Relaxed point defects in Al2Te2O9 (R-3c)

Each is one defect in a periodic cell, named by the atoms that it adds and removes. Nearby atoms may have rearranged, and its site needn't be the most stable one. Unless it was free, the lattice is the bulk crystal's, which may come from another functional.

One O vacancy (Al16O71Te16), relaxed in r2SCAN:
103
Lattice="9.5616 0 0 -4.7808 8.2806 0 4.7808 -2.7602 12.8934" pbc="T T T"
Al 2.391 1.373 0
Al 7.174 1.373 0.001
Al 0.008 2.748 0.014
Al 4.779 2.762 0.008
Al 4.771 5.519 0.005
Al -2.395 6.884 0.001
Al 2.385 6.895 0.005
O 1.611 0.004 1.029
O 6.376 0.012 1.011
O 3.972 1.378 1.009
O 8.747 1.379 1.035
O 1.598 2.734 1.032
O 6.376 2.734 1.031
O -0.782 4.146 1.026
O 3.991 4.15 1.032
O 1.567 5.522 1.024
O 6.352 5.525 1.029
O -0.799 6.871 1.018
O 3.983 6.877 1.03
Te 4.775 -0.006 2.105
Te 9.562 -0.004 2.113
Te 2.385 4.139 2.111
Te 7.169 4.138 2.107
O 3.213 -0.052 3.218
O 7.993 -0.051 3.222
O 0.732 1.381 3.231
O 5.513 1.379 3.215
O 3.212 2.811 3.225
O 7.993 2.812 3.228
O 0.822 4.091 3.229
O 5.604 4.092 3.219
O -1.656 5.52 3.223
O 3.121 5.52 3.223
O 0.822 6.95 3.218
O 5.604 6.949 3.227
Te -0.006 2.766 4.342
Te 4.781 2.764 4.334
Te -2.392 6.903 4.34
Te 2.385 6.902 4.336
O 1.595 0.026 5.416
O 6.378 0.026 5.414
O 3.967 1.382 5.412
O 8.753 1.382 5.438
O 1.596 2.748 5.436
O 6.391 2.757 5.418
O -0.799 4.17 5.428
O 3.983 4.164 5.417
O 1.567 5.519 5.423
O 6.352 5.516 5.418
O -0.782 6.895 5.42
O 3.991 6.89 5.414
Al 4.788 0.013 6.433
Al 9.56 -0.002 6.439
Al 2.393 1.387 6.446
Al 7.171 1.387 6.447
Al 2.385 4.146 6.441
Al 7.167 4.157 6.445
Al 4.771 5.522 6.442
Al -0.008 5.535 6.46
O 10.318 -1.369 7.445
O 3.218 0.043 7.446
O 5.563 -1.357 7.471
O 7.984 0.013 7.469
O 10.373 1.328 7.523
O 5.587 1.369 7.459
O 3.172 2.783 7.465
O 7.95 2.783 7.472
O 0.806 4.156 7.468
O 5.596 4.155 7.47
O 3.178 5.503 7.469
O 7.945 5.539 7.486
Te 4.787 2.763 8.545
Te 7.174 -1.377 8.552
Te 11.94 -1.343 8.573
Te 9.552 2.773 8.553
O 3.987 -1.433 9.685
O 8.753 -1.427 9.664
O 6.44 0 9.67
O 3.987 1.433 9.655
O 8.753 1.427 9.676
O 1.554 2.726 9.654
O 6.357 2.71 9.669
O 4.038 4.135 9.668
O 8.819 4.145 9.673
O 1.576 5.571 9.671
O 6.335 5.554 9.686
Te 2.378 1.343 10.767
Te 7.174 1.377 10.788
Te 0.006 5.518 10.795
Te 4.771 5.508 10.787
O 10.373 -1.328 11.817
O 5.587 -1.369 11.881
O 3.218 -0.043 11.894
O 7.984 -0.013 11.871
O 5.563 1.357 11.869
O 10.318 1.369 11.895
O 3.164 2.742 11.854
O 7.959 2.778 11.871
O 0.815 4.126 11.87
O 5.586 4.124 11.872
O 3.169 5.497 11.868
O 7.953 5.498 11.875
Al 4.773 2.746 12.88
